Relaxed crystal structures

Ba3Y4O9 (R32), relaxed in PBE:
{"group": "R32", "cell": {"a": 6.127, "c": 25.581}, "sites": [["Ba", "3a", 0, 0, 0], ["Ba", "6c", 0, 0, 0.4166], ["Y", "6c", 0, 0, 0.156], ["Y", "6c", 0, 0, 0.2817], ["O", "9d", 0.5672, 0, 0], ["O", "18f", 0.0142, 0.4413, 0.4438]]}

BaCeO3 (R-3c), relaxed in PBE:
{"group": "R-3c", "cell": {"a": 6.299, "c": 15.234}, "sites": [["Ba", "6a", 0, 0, 0.25], ["Ce", "6b", 0, 0, 0], ["O", "18e", 0.5725, 0, 0.25]]}

Ba3Ta2O8 (R-3), relaxed in PBE:
{"group": "R-3", "cell": {"a": 6.162, "c": 21.341}, "sites": [["Ba", "3a", 0, 0, 0], ["Ba", "6c", 0, 0, 0.1988], ["Ta", "6c", 0, 0, 0.4057], ["O", "6c", 0, 0, 0.3193], ["O", "18f", 0.0042, 0.4628, 0.2328]]}

Ba2Ta4O11 (Pm), relaxed in PBE:
{"group": "Pm", "cell": {"a": 6.277, "b": 6.476, "c": 6.368, "beta": 117.22}, "sites": [["Ba", "1a", 0, 0, 0], ["Ba", "1a", 0.3308, 0, 0.6527], ["Ta", "1a", 0.6558, 0, 0.3192], ["Ta", "1b", 0.3777, 0.5, 0.9991], ["Ta", "1b", 0.6729, 0.5, 0.6466], ["Ta", "1b", 0.992, 0.5, 0.3458], ["O", "1b", 0.0194, 0.5, 0.7541], ["O", "1b", 0.2008, 0.5, 0.2005], ["O", "1b", 0.3371, 0.5, 0.6463], ["O", "1b", 0.6563, 0.5, 0.3273], ["O", "1b", 0.7332, 0.5, 0.9855], ["O", "2c", 0.4266, 0.1959, 0.0574], ["O", "2c", 0.6614, 0.1967, 0.5863], ["O", "2c", 0.9371, 0.1974, 0.3499]]}
